Relaxed structures: Ir(001) on LiTaO3(10−10) (lithium niobate structure)

The metal film is strained to fit the substrate, and the learned potential PET-MAD placed it. DFT then relaxed the substrate's upper half and the film's two nearest planes, with the rest of the film rigid.

The substrate's slab alone (12 Li, 36 O and 12 Ta atoms), relaxed in r2SCAN+rVV10:
60
Lattice="-1.7823 4.7951 0 -12.9007 -4.7951 0 0 0 27.5111" pbc="T T F"
O -6.363 -1.895 5.5
O -14.288 -0.325 5.5
Li -4.537 -1.643 6.149
Li -12.741 0.679 6.149
O -10.917 -2.257 6.429
O -5.072 1.772 6.428
O -9.426 0.166 6.499
O -2.361 0.91 6.499
Ta -0.813 -0.091 6.781
Ta -8.908 1.935 6.781
Ta -10.369 -1.19 7.727
Ta -3.961 1.321 7.727
O -8.408 -1.944 7.792
O -2.968 3.173 7.793
O -12.737 -3.861 8.012
O -4.291 -0.567 7.999
O -11.852 0.025 8
O -7.499 1.798 8.011
Li -7.583 -0.162 8.21
Li -1.18 2.362 8.211
O -10.741 -2.365 9.244
O -5.011 1.967 9.244
O -9.138 0.026 9.415
O -2.234 1.204 9.415
Ta -11.43 -4.249 9.463
Li -8.635 -3.21 9.463
Ta -4.98 -1.851 9.463
Li -2.185 -0.812 9.463
O -13.529 -1.327 9.662
O -6.443 -0.639 9.662
O -12.708 -3.586 10.748
Li -11.622 -1.557 10.658
Li -5.148 0.781 10.656
O -3.983 -0.784 10.821
O -11.761 0.389 10.82
O -7.3 1.609 10.751
Ta -8.058 -0.266 10.88
Ta -1.606 2.13 10.88
O -8.453 -2.15 11.056
O -3.136 3.299 11.055
O -13.64 -1.355 12.327
O -6.545 -0.69 12.327
O -9.202 0.367 12.344
O -2.058 0.904 12.344
O -10.873 -2.373 12.435
O -5.112 1.889 12.431
Ta -9.127 -3.373 12.497
Ta -4.441 3.784 12.496
Li -8.293 2.171 13.14
Li -0.192 0.143 13.179
Ta -12.229 -1.644 13.457
Ta -5.657 0.449 13.455
O -8.371 -2.29 13.752
O -3.168 3.455 13.756
O -4.074 -0.501 13.858
O -11.653 0.113 13.858
Li -8.439 -0.431 14.067
Li -2.018 1.998 14.071
O -12.979 -2.925 14.508
O -7.055 0.928 14.511

The strained film alone (40 Ir atoms), relaxed in r2SCAN+rVV10:
40
Lattice="-1.7823 4.7951 0 -12.9007 -4.7951 0 0 0 27.5111" pbc="T T F"
Ir -10.683 -2.695 15.922
Ir -8.058 -1.913 15.909
Ir -5.59 -0.733 15.908
Ir -2.958 -0.008 15.913
Ir -0.48 1.121 15.919
Ir -12.846 -0.971 16.163
Ir -10.367 0.176 16.164
Ir -7.734 1.047 16.166
Ir -5.146 2.008 16.173
Ir -2.566 3.043 16.163
Ir -11.15 -1.556 18.128
Ir -8.578 -0.621 18.096
Ir -14.62 -0.119 18.093
Ir -6.002 0.361 18.134
Ir -12.067 0.828 18.104
Ir -3.417 1.293 18.104
Ir -9.461 1.772 18.132
Ir -0.855 2.273 18.132
Ir -6.893 2.753 18.087
Ir -4.303 3.686 18.13
Ir -12.003 -3.248 20.037
Ir -9.423 -2.289 20.037
Ir -6.843 -1.33 20.037
Ir -12.894 -0.851 20.037
Ir -4.263 -0.371 20.037
Ir -10.314 0.108 20.037
Ir -1.683 0.588 20.037
Ir -7.734 1.068 20.037
Ir -5.154 2.026 20.037
Ir -2.574 2.986 20.037
Ir -13.739 -2.529 21.954
Ir -11.159 -1.57 21.954
Ir -8.579 -0.611 21.954
Ir -14.63 -0.131 21.954
Ir -5.999 0.348 21.954
Ir -12.05 0.828 21.954
Ir -3.418 1.307 21.954
Ir -9.47 1.787 21.954
Ir -6.89 2.746 21.954
Ir -4.31 3.705 21.954

The substrate's slab alone (12 Li, 36 O and 12 Ta atoms), relaxed in r2SCAN+rVV10:
60
Lattice="-1.7823 4.7951 0 -12.9007 -4.7951 0 0 0 27.5111" pbc="T T F"
O -6.363 -1.895 5.5
O -14.288 -0.325 5.5
Li -4.537 -1.643 6.149
Li -12.741 0.679 6.149
O -10.917 -2.257 6.429
O -5.072 1.772 6.428
O -9.426 0.166 6.499
O -2.361 0.91 6.499
Ta -0.813 -0.091 6.781
Ta -8.908 1.935 6.781
Ta -10.369 -1.19 7.727
Ta -3.961 1.321 7.727
O -8.408 -1.944 7.792
O -2.968 3.173 7.793
O -12.737 -3.861 8.012
O -4.291 -0.567 7.999
O -11.852 0.025 8
O -7.499 1.798 8.011
Li -7.583 -0.162 8.21
Li -1.18 2.362 8.211
O -10.741 -2.365 9.244
O -5.011 1.967 9.244
O -9.138 0.026 9.415
O -2.234 1.204 9.415
Ta -11.43 -4.249 9.463
Li -8.635 -3.21 9.463
Ta -4.98 -1.851 9.463
Li -2.185 -0.812 9.463
O -13.529 -1.327 9.662
O -6.443 -0.639 9.662
Li -11.674 -1.57 10.706
Li -5.192 0.761 10.702
O -12.727 -3.632 10.765
O -3.986 -0.806 10.825
O -11.777 0.403 10.825
O -7.34 1.631 10.765
Ta -8.08 -0.275 10.891
Ta -1.63 2.123 10.891
O -8.395 -2.165 11.079
O -3.101 3.35 11.079
O -13.569 -1.419 12.305
O -6.535 -0.599 12.304
Li -0.165 -0.029 12.294
O -9.207 0.374 12.329
O -2.063 0.898 12.33
Li -8.379 2.31 12.291
O -5.217 1.925 12.55
Ta -9.159 -3.37 12.56
O -10.933 -2.486 12.559
Ta -4.467 3.762 12.56
Ta -12.238 -1.608 13.565
Ta -5.648 0.413 13.561
O -8.403 -2.233 13.729
O -3.15 3.402 13.729
O -4.016 -0.463 13.916
O -11.563 0.116 13.915
Li -8.424 -0.396 14.187
Li -1.97 1.998 14.19
O -13.037 -2.607 14.806
O -6.907 0.662 14.797

The strained film alone (40 Ir atoms), relaxed in r2SCAN+rVV10:
40
Lattice="-1.7823 4.7951 0 -12.9007 -4.7951 0 0 0 27.5111" pbc="T T F"
Ir -11.131 -2.619 16.913
Ir -8.551 -1.66 16.913
Ir -5.97 -0.701 16.913
Ir -12.022 -0.221 16.913
Ir -3.39 0.258 16.913
Ir -9.442 0.738 16.913
Ir -0.81 1.217 16.913
Ir -6.862 1.697 16.913
Ir -4.281 2.656 16.913
Ir -1.701 3.615 16.913
Ir -11.974 -4.297 18.785
Ir -9.394 -3.338 18.785
Ir -6.814 -2.379 18.785
Ir -12.865 -1.899 18.785
Ir -4.234 -1.42 18.785
Ir -10.285 -0.94 18.785
Ir -1.654 -0.461 18.785
Ir -7.705 0.019 18.785
Ir -5.125 0.978 18.785
Ir -2.545 1.937 18.785
Ir -11.13 -2.618 20.754
Ir -8.55 -1.659 20.754
Ir -5.97 -0.7 20.754
Ir -12.021 -0.22 20.754
Ir -3.389 0.259 20.754
Ir -9.441 0.739 20.754
Ir -0.809 1.218 20.754
Ir -6.861 1.698 20.754
Ir -4.281 2.657 20.754
Ir -1.7 3.616 20.754
Ir -11.974 -4.296 22.671
Ir -9.394 -3.337 22.671
Ir -6.814 -2.378 22.671
Ir -12.865 -1.899 22.671
Ir -4.234 -1.419 22.671
Ir -10.285 -0.94 22.671
Ir -1.654 -0.46 22.671
Ir -7.705 0.019 22.671
Ir -5.125 0.978 22.671
Ir -2.545 1.937 22.671
